Relaxed point defects in MgZnO2 (I41/amd)

Each is one defect in a periodic cell, named by the atoms that it adds and removes. Nearby atoms may have rearranged, and its site needn't be the most stable one. Unless it was free, the lattice is the bulk crystal's, which may come from another functional.

One interstitial Au atom (AuMg20O40Zn20, charge +3), loosely relaxed in r2SCAN:
81
Lattice="-8.4588 4.2294 0 -4.2294 -8.4588 0 4.2294 0 8.5069" pbc="T T T"
Mg -4.166 -8.368 0.039
O -4.27 -6.352 0.048
O -8.457 -2.139 0.034
Mg -4.246 0.004 0.003
O -4.262 2.112 0.034
O -4.291 -2.141 0.057
O -8.409 2.108 0.099
Au -2.384 -3.153 1.071
O -8.425 0.025 2.024
Mg -4.228 -6.342 2.135
Zn -10.576 -4.262 2.147
O -8.455 -4.258 2.084
Zn -6.374 -4.248 2.131
O -4.293 -4.213 2.087
Mg -8.401 -2.231 2.094
Zn -6.358 0.028 2.122
O -4.29 0.035 2.086
O -0.003 0.013 2.097
Zn -2.127 0.117 2.137
Mg -4.246 2.119 2.117
O -6.347 -6.331 2.155
O -10.579 -2.209 2.173
O -6.386 -2.108 2.172
Mg 0.03 -2.055 2.183
Mg -4.391 -2.007 2.245
O -6.357 2.133 2.152
O -2.197 -1.811 2.443
Zn -1.706 -4.678 2.693
Mg -6.329 -6.337 4.241
O -4.233 -6.337 4.213
Zn -8.477 -4.239 4.249
O -0.027 -2.151 4.221
O -8.53 -2.077 4.184
O -6.353 -0.01 4.246
Zn -4.214 -0.004 4.249
Mg -6.352 2.119 4.209
O -4.237 2.115 4.175
O -6.385 -4.236 4.268
Zn -4.281 -4.219 4.284
Mg -6.397 -2.131 4.262
O -4.292 -2.11 4.271
O -2.125 0.045 4.349
Zn -0.057 -0.015 4.252
O 2.095 -0.016 4.276
Mg -2.178 -6.455 4.352
O -2.188 -4.202 4.415
Zn 0.083 -4.203 4.421
Mg -2.157 -2.083 4.383
O -6.403 2.081 6.212
Zn -4.118 2.084 6.188
O -6.404 -2.159 6.301
Mg -6.345 -0.036 6.277
Mg 2.052 0.097 6.286
Zn -0.013 -6.363 6.385
Zn -4.262 -6.338 6.38
O -2.129 -6.342 6.361
O -8.516 -4.29 6.443
Mg -6.36 -4.24 6.367
O -4.267 -4.238 6.426
Mg -2.177 -4.236 6.414
O -0.055 -4.233 6.42
Zn -4.287 -2.131 6.379
O -2.142 -2.107 6.399
Zn -0.042 -2.111 6.386
O -4.242 0.032 6.406
Mg -2.111 0.007 6.395
O -0.003 -0.008 6.422
O -2.112 2.122 6.358
Zn 2.535 -1.684 7.932
O -6.379 -0.274 8.215
Mg -0.158 -4.332 8.421
Mg -4.185 -0.052 8.449
Zn -2.16 -6.334 8.497
Mg -4.253 -4.251 8.495
O -6.353 -4.232 8.474
O -2.167 -4.242 8.482
Zn -6.35 -2.205 8.494
Zn -2.149 -2.112 8.497
O -2.115 -0.014 8.474
O 2.089 0.073 8.458
Zn -2.101 2.112 8.504

One interstitial Au atom (AuMg20O40Zn20, charge +1), loosely relaxed in r2SCAN:
81
Lattice="-8.4588 4.2294 0 -4.2294 -8.4588 0 4.2294 0 8.5069" pbc="T T T"
O -4.272 -6.351 0.045
Mg -12.602 -4.145 0.038
O -8.452 -2.132 0.041
O -4.4 -2.094 0.007
Mg -4.267 -0.019 0.001
O -4.253 2.106 0.037
O -8.334 2.158 0.062
Au -2.398 -3.143 1.055
Mg -4.247 -6.331 2.135
Zn -10.579 -4.267 2.142
O -8.468 -4.254 2.081
Zn -6.386 -4.256 2.128
O -4.375 -4.266 2.137
Mg -8.395 -2.211 2.105
O -8.365 -0.028 2.092
Zn -6.348 0.018 2.118
O -4.294 0.019 2.085
O 0.01 0.02 2.093
Zn -2.139 0.098 2.126
Mg -4.251 2.11 2.12
O -6.375 -6.366 2.169
O -10.58 -2.207 2.186
O -6.39 -2.136 2.195
Mg 0.007 -2.082 2.159
Mg -4.394 -2.047 2.208
O -6.354 2.137 2.18
O -2.169 -1.809 2.461
Zn -1.726 -4.642 2.648
O -4.231 -6.354 4.216
Mg -6.329 -6.342 4.241
Zn -8.472 -4.236 4.247
Zn -4.276 -4.222 4.243
O -8.52 -2.094 4.201
O -0.018 -2.14 4.231
Zn -4.216 -0.009 4.24
Zn -0.059 -0.021 4.246
Mg -6.354 2.12 4.221
O -4.239 2.116 4.187
Mg -2.169 -6.442 4.335
O -6.4 -4.248 4.3
Mg -6.386 -2.137 4.255
O -4.29 -2.11 4.257
O -6.34 -0.008 4.274
O 2.103 -0.01 4.286
O -2.171 -4.217 4.406
Mg -2.157 -2.084 4.376
Zn -8.367 0.029 4.389
O -2.133 0.048 4.37
O -6.399 2.096 6.223
Zn -4.103 2.09 6.217
O -2.129 -6.345 6.346
O -6.391 -2.161 6.281
Mg -6.34 -0.029 6.284
Mg 2.051 0.093 6.294
O -2.098 2.134 6.331
Zn -0.003 -6.352 6.388
Zn -4.26 -6.338 6.378
O -8.514 -4.274 6.445
Mg -6.351 -4.234 6.366
O -4.263 -4.239 6.415
Mg -2.175 -4.231 6.402
O -0.054 -4.238 6.416
Zn -4.28 -2.12 6.382
O -2.167 -2.106 6.372
Zn -0.048 -2.112 6.429
O -4.235 0.04 6.411
Mg -2.116 0.009 6.405
O -0.005 0.004 6.415
Zn 2.572 -1.703 7.957
O -6.357 -0.285 8.194
O 2.086 0.068 8.442
Zn -2.159 -6.338 8.503
O -2.182 -4.265 8.451
Mg -0.167 -4.3 8.453
O -6.333 -4.208 8.457
Mg -4.249 -4.245 8.493
Zn -6.341 -2.197 8.5
Zn -2.17 -2.103 8.502
Mg -4.206 -0.021 8.486
O -2.137 0.022 8.461
Zn -2.085 2.112 8.506

One interstitial Au atom (AuMg20O40Zn20, charge +2, atomic moments summing to 0.9 μB), loosely relaxed in r2SCAN:
81
Lattice="-8.4588 4.2294 0 -4.2294 -8.4588 0 4.2294 0 8.5069" pbc="T T T"
O -4.272 -6.353 0.047
Mg -12.613 -4.141 0.04
O -8.455 -2.134 0.039
O -4.34 -2.119 0.035
Mg -4.253 -0.004 0.004
O -4.256 2.109 0.035
O -8.37 2.128 0.083
Au -2.398 -3.14 1.056
Mg -4.239 -6.339 2.134
Zn -10.578 -4.265 2.143
O -8.462 -4.256 2.082
Zn -6.379 -4.251 2.128
O -4.327 -4.238 2.111
Mg -8.402 -2.219 2.102
O -8.403 -0.001 2.058
Zn -6.355 0.024 2.122
O -4.29 0.027 2.085
O 0.004 0.016 2.095
Zn -2.132 0.109 2.13
Mg -4.249 2.114 2.117
O -6.359 -6.345 2.164
O -10.583 -2.208 2.183
O -6.392 -2.121 2.183
Mg 0.019 -2.067 2.174
Mg -4.397 -2.022 2.235
O -6.357 2.132 2.165
O -2.184 -1.811 2.453
Zn -1.73 -4.658 2.667
Mg -6.329 -6.339 4.242
O -4.231 -6.344 4.215
Zn -8.473 -4.238 4.244
O -8.524 -2.087 4.195
O -0.022 -2.145 4.227
Zn -4.214 -0.005 4.244
Zn -0.057 -0.018 4.248
Mg -6.352 2.119 4.212
O -4.238 2.115 4.18
Mg -2.171 -6.451 4.346
O -6.391 -4.242 4.284
Zn -4.279 -4.221 4.265
Mg -6.392 -2.135 4.259
O -4.291 -2.111 4.268
O -6.348 -0.01 4.259
O 2.1 -0.015 4.281
O -2.179 -4.208 4.411
Zn 0.083 -4.204 4.398
Mg -2.157 -2.084 4.381
O -2.127 0.046 4.359
O -6.4 2.086 6.213
Zn -4.109 2.085 6.199
O -6.398 -2.161 6.293
Mg -6.344 -0.034 6.28
Mg 2.052 0.098 6.288
O -2.104 2.126 6.346
Zn -0.009 -6.357 6.387
Zn -4.26 -6.338 6.38
O -2.129 -6.343 6.355
O -8.515 -4.284 6.444
Mg -6.356 -4.238 6.367
O -4.264 -4.239 6.42
Mg -2.175 -4.234 6.41
O -0.053 -4.235 6.414
Zn -4.283 -2.127 6.383
O -2.151 -2.106 6.39
Zn -0.042 -2.112 6.404
O -4.238 0.034 6.408
Mg -2.112 0.007 6.399
O -0.002 -0.005 6.42
Zn 2.563 -1.689 7.937
O -6.374 -0.273 8.205
Mg -0.166 -4.322 8.432
O 2.089 0.07 8.449
Zn -2.159 -6.334 8.502
O -6.344 -4.221 8.465
Mg -4.253 -4.248 8.494
O -2.176 -4.25 8.467
Zn -6.347 -2.198 8.501
Zn -2.159 -2.112 8.502
Mg -4.195 -0.037 8.466
O -2.124 -0.002 8.467
Zn -2.092 2.112 8.506
